Relaxed surfaces of Ba7As15Zn4Ni9Ru3KGe (Pmm2)

Miller indices refer to the conventional cell with roughly a = 4.1 Å, b = 4.1 Å, c = 50.2 Å. A slab's termination, or an adsorbate's site, needn't be the most stable one. Unless it was free, the lattice is the bulk crystal's, which may come from another functional.

A (001) slab with H added as an adsorbate (30 As, 14 Ba, 2 Ge, 1 H, 2 K, 18 Ni, 6 Ru and 8 Zn atoms, net moment 0.9 μB), relaxed in r2SCAN with the first 73 atoms held:
81
Lattice="5.7749 0 0 0.001 5.7749 0 0 0 66.4148" pbc="T T F"
K 0 0 7.081
As 2.887 0 8.676
As 0 2.887 8.676
Ru 4.331 1.444 9.93
Ru 1.444 4.331 9.93
Ni 1.444 1.444 9.955
Ni 4.332 4.331 9.955
As 0 0 11.213
As 2.888 2.887 11.213
Ba 2.887 0 13.165
Ba 0 2.887 13.165
As 0 0 14.989
As 2.888 2.887 14.989
Ni 1.444 1.444 16.135
Ni 4.331 1.444 16.142
Ni 1.444 4.331 16.142
Ni 4.332 4.331 16.135
As 2.887 0 17.285
As 0 2.887 17.285
Ba 0 0 19.083
Ba 2.888 2.887 19.083
Ge 2.887 0 21.021
Ge 0 2.887 21.021
Ni 1.444 1.444 22.151
Ni 4.331 1.444 22.151
Ni 1.444 4.331 22.151
Ni 4.332 4.331 22.151
As 0 0 23.249
As 2.888 2.887 23.249
Ba 2.887 0 25.174
Ba 0 2.887 25.174
As 0 0 27.021
As 2.888 2.887 27.021
Zn 1.444 1.444 28.557
Zn 4.331 1.444 28.557
Zn 1.444 4.331 28.557
Zn 4.332 4.331 28.557
As 2.887 0 30.08
As 0 2.887 30.08
Ba 0 0 31.985
Ba 2.888 2.887 31.985
As 2.887 0 33.857
As 0 2.887 33.857
Zn 1.444 1.444 35.389
Zn 4.331 1.444 35.389
Zn 1.444 4.331 35.389
Zn 4.332 4.331 35.389
As 0 0 36.917
As 2.888 2.887 36.917
Ba 2.887 0 38.795
Ba 0 2.887 38.795
As 0 0 40.674
As 2.888 2.887 40.674
Ni 1.444 1.444 41.805
Ni 4.331 1.444 41.805
Ni 1.444 4.331 41.805
Ni 4.332 4.331 41.805
As 2.887 0 42.944
As 0 2.887 42.944
Ba 0 0 44.818
Ba 2.888 2.887 44.818
As 2.887 0 46.682
As 0 2.887 46.682
Ni 1.444 1.444 47.831
Ni 4.331 1.444 47.831
Ni 1.444 4.331 47.831
Ni 4.332 4.331 47.831
As 0 0 48.958
As 2.888 2.887 48.958
Ba 2.887 0 50.871
Ba 0 2.887 50.871
As 0 0 52.735
As 2.888 2.887 52.735
Ru 1.444 1.457 53.985
Ru 1.444 4.318 53.985
Ru 4.34 1.42 54.119
Ru 4.341 4.354 54.118
H 4.919 0.001 55.024
As 2.734 0 55.376
As 0.035 2.887 55.366
K 2.897 2.887 56.971

A (001) slab with CO added as an adsorbate (30 As, 14 Ba, 1 C, 2 Ge, 2 K, 18 Ni, 1 O, 6 Ru and 8 Zn atoms, net moment 0.9 μB), relaxed in r2SCAN with the first 73 atoms held:
82
Lattice="5.7749 0 0 0.001 5.7749 0 0 0 66.4148" pbc="T T F"
K 0 0 7.081
As 2.887 0 8.676
As 0 2.887 8.676
Ru 4.331 1.444 9.93
Ru 1.444 4.331 9.93
Ni 1.444 1.444 9.955
Ni 4.332 4.331 9.955
As 0 0 11.213
As 2.888 2.887 11.213
Ba 2.887 0 13.165
Ba 0 2.887 13.165
As 0 0 14.989
As 2.888 2.887 14.989
Ni 1.444 1.444 16.135
Ni 4.331 1.444 16.142
Ni 1.444 4.331 16.142
Ni 4.332 4.331 16.135
As 2.887 0 17.285
As 0 2.887 17.285
Ba 0 0 19.083
Ba 2.888 2.887 19.083
Ge 2.887 0 21.021
Ge 0 2.887 21.021
Ni 1.444 1.444 22.151
Ni 4.331 1.444 22.151
Ni 1.444 4.331 22.151
Ni 4.332 4.331 22.151
As 0 0 23.249
As 2.888 2.887 23.249
Ba 2.887 0 25.174
Ba 0 2.887 25.174
As 0 0 27.021
As 2.888 2.887 27.021
Zn 1.444 1.444 28.557
Zn 4.331 1.444 28.557
Zn 1.444 4.331 28.557
Zn 4.332 4.331 28.557
As 2.887 0 30.08
As 0 2.887 30.08
Ba 0 0 31.985
Ba 2.888 2.887 31.985
As 2.887 0 33.857
As 0 2.887 33.857
Zn 1.444 1.444 35.389
Zn 4.331 1.444 35.389
Zn 1.444 4.331 35.389
Zn 4.332 4.331 35.389
As 0 0 36.917
As 2.888 2.887 36.917
Ba 2.887 0 38.795
Ba 0 2.887 38.795
As 0 0 40.674
As 2.888 2.887 40.674
Ni 1.444 1.444 41.805
Ni 4.331 1.444 41.805
Ni 1.444 4.331 41.805
Ni 4.332 4.331 41.805
As 2.887 0 42.944
As 0 2.887 42.944
Ba 0 0 44.818
Ba 2.888 2.887 44.818
As 2.887 0 46.682
As 0 2.887 46.682
Ni 1.444 1.444 47.831
Ni 4.331 1.444 47.831
Ni 1.444 4.331 47.831
Ni 4.332 4.331 47.831
As 0 0 48.958
As 2.888 2.887 48.958
Ba 2.887 0 50.871
Ba 0 2.887 50.871
As 0 0 52.735
As 2.888 2.887 52.735
Ru 4.335 1.44 53.873
Ru 1.461 1.469 54.049
Ru 4.307 4.314 54.049
Ru 1.365 4.41 54.452
As 3.1 0.135 55.39
As 5.64 2.674 55.39
C 0.759 5.015 56.058
K 2.851 2.924 57.118
O 0.449 5.326 57.148

A (001) slab with CO added as an adsorbate (30 As, 14 Ba, 1 C, 2 Ge, 2 K, 18 Ni, 1 O, 6 Ru and 8 Zn atoms, net moment 0.9 μB), relaxed in r2SCAN with the first 73 atoms held:
82
Lattice="5.7749 0 0 0.001 5.7749 0 0 0 66.4148" pbc="T T F"
K 0 0 7.081
As 2.887 0 8.676
As 0 2.887 8.676
Ru 4.331 1.444 9.93
Ru 1.444 4.331 9.93
Ni 1.444 1.444 9.955
Ni 4.332 4.331 9.955
As 0 0 11.213
As 2.888 2.887 11.213
Ba 2.887 0 13.165
Ba 0 2.887 13.165
As 0 0 14.989
As 2.888 2.887 14.989
Ni 1.444 1.444 16.135
Ni 4.331 1.444 16.142
Ni 1.444 4.331 16.142
Ni 4.332 4.331 16.135
As 2.887 0 17.285
As 0 2.887 17.285
Ba 0 0 19.083
Ba 2.888 2.887 19.083
Ge 2.887 0 21.021
Ge 0 2.887 21.021
Ni 1.444 1.444 22.151
Ni 4.331 1.444 22.151
Ni 1.444 4.331 22.151
Ni 4.332 4.331 22.151
As 0 0 23.249
As 2.888 2.887 23.249
Ba 2.887 0 25.174
Ba 0 2.887 25.174
As 0 0 27.021
As 2.888 2.887 27.021
Zn 1.444 1.444 28.557
Zn 4.331 1.444 28.557
Zn 1.444 4.331 28.557
Zn 4.332 4.331 28.557
As 2.887 0 30.08
As 0 2.887 30.08
Ba 0 0 31.985
Ba 2.888 2.887 31.985
As 2.887 0 33.857
As 0 2.887 33.857
Zn 1.444 1.444 35.389
Zn 4.331 1.444 35.389
Zn 1.444 4.331 35.389
Zn 4.332 4.331 35.389
As 0 0 36.917
As 2.888 2.887 36.917
Ba 2.887 0 38.795
Ba 0 2.887 38.795
As 0 0 40.674
As 2.888 2.887 40.674
Ni 1.444 1.444 41.805
Ni 4.331 1.444 41.805
Ni 1.444 4.331 41.805
Ni 4.332 4.331 41.805
As 2.887 0 42.944
As 0 2.887 42.944
Ba 0 0 44.818
Ba 2.888 2.887 44.818
As 2.887 0 46.682
As 0 2.887 46.682
Ni 1.444 1.444 47.831
Ni 4.331 1.444 47.831
Ni 1.444 4.331 47.831
Ni 4.332 4.331 47.831
As 0 0 48.958
As 2.888 2.887 48.958
Ba 2.887 0 50.871
Ba 0 2.887 50.871
As 0 0 52.735
As 2.888 2.887 52.735
Ru 1.445 1.468 53.937
Ru 1.445 4.308 53.938
Ru 4.364 1.398 54.253
Ru 4.364 4.376 54.252
As 2.572 0.001 55.41
As 0.124 2.887 55.407
C 4.922 5.774 55.64
O 5.284 5.774 56.783
K 3.016 2.887 57.097

A (001) slab (30 As, 14 Ba, 2 Ge, 2 K, 18 Ni, 6 Ru and 8 Zn atoms, net moment 0.9 μB), relaxed in r2SCAN with the first 73 atoms held:
80
Lattice="5.7749 0 0 0.001 5.7749 0 0 0 66.4148" pbc="T T F"
K 0 0 7.081
As 2.887 0 8.676
As 0 2.887 8.676
Ru 4.331 1.444 9.93
Ru 1.444 4.331 9.93
Ni 1.444 1.444 9.955
Ni 4.332 4.331 9.955
As 0 0 11.213
As 2.888 2.887 11.213
Ba 2.887 0 13.165
Ba 0 2.887 13.165
As 0 0 14.989
As 2.888 2.887 14.989
Ni 1.444 1.444 16.135
Ni 4.331 1.444 16.142
Ni 1.444 4.331 16.142
Ni 4.332 4.331 16.135
As 2.887 0 17.285
As 0 2.887 17.285
Ba 0 0 19.083
Ba 2.888 2.887 19.083
Ge 2.887 0 21.021
Ge 0 2.887 21.021
Ni 1.444 1.444 22.151
Ni 4.331 1.444 22.151
Ni 1.444 4.331 22.151
Ni 4.332 4.331 22.151
As 0 0 23.249
As 2.888 2.887 23.249
Ba 2.887 0 25.174
Ba 0 2.887 25.174
As 0 0 27.021
As 2.888 2.887 27.021
Zn 1.444 1.444 28.557
Zn 4.331 1.444 28.557
Zn 1.444 4.331 28.557
Zn 4.332 4.331 28.557
As 2.887 0 30.08
As 0 2.887 30.08
Ba 0 0 31.985
Ba 2.888 2.887 31.985
As 2.887 0 33.857
As 0 2.887 33.857
Zn 1.444 1.444 35.389
Zn 4.331 1.444 35.389
Zn 1.444 4.331 35.389
Zn 4.332 4.331 35.389
As 0 0 36.917
As 2.888 2.887 36.917
Ba 2.887 0 38.795
Ba 0 2.887 38.795
As 0 0 40.674
As 2.888 2.887 40.674
Ni 1.444 1.444 41.805
Ni 4.331 1.444 41.805
Ni 1.444 4.331 41.805
Ni 4.332 4.331 41.805
As 2.887 0 42.944
As 0 2.887 42.944
Ba 0 0 44.818
Ba 2.888 2.887 44.818
As 2.887 0 46.682
As 0 2.887 46.682
Ni 1.444 1.444 47.831
Ni 4.331 1.444 47.831
Ni 1.444 4.331 47.831
Ni 4.332 4.331 47.831
As 0 0 48.958
As 2.888 2.887 48.958
Ba 2.887 0 50.871
Ba 0 2.887 50.871
As 0 0 52.735
As 2.888 2.887 52.735
Ru 1.44 1.441 54.021
Ru 4.335 1.44 54.02
Ru 1.441 4.335 54.022
Ru 4.335 4.335 54.021
As 2.886 0 55.322
As 0 2.888 55.322
K 2.888 2.887 56.927
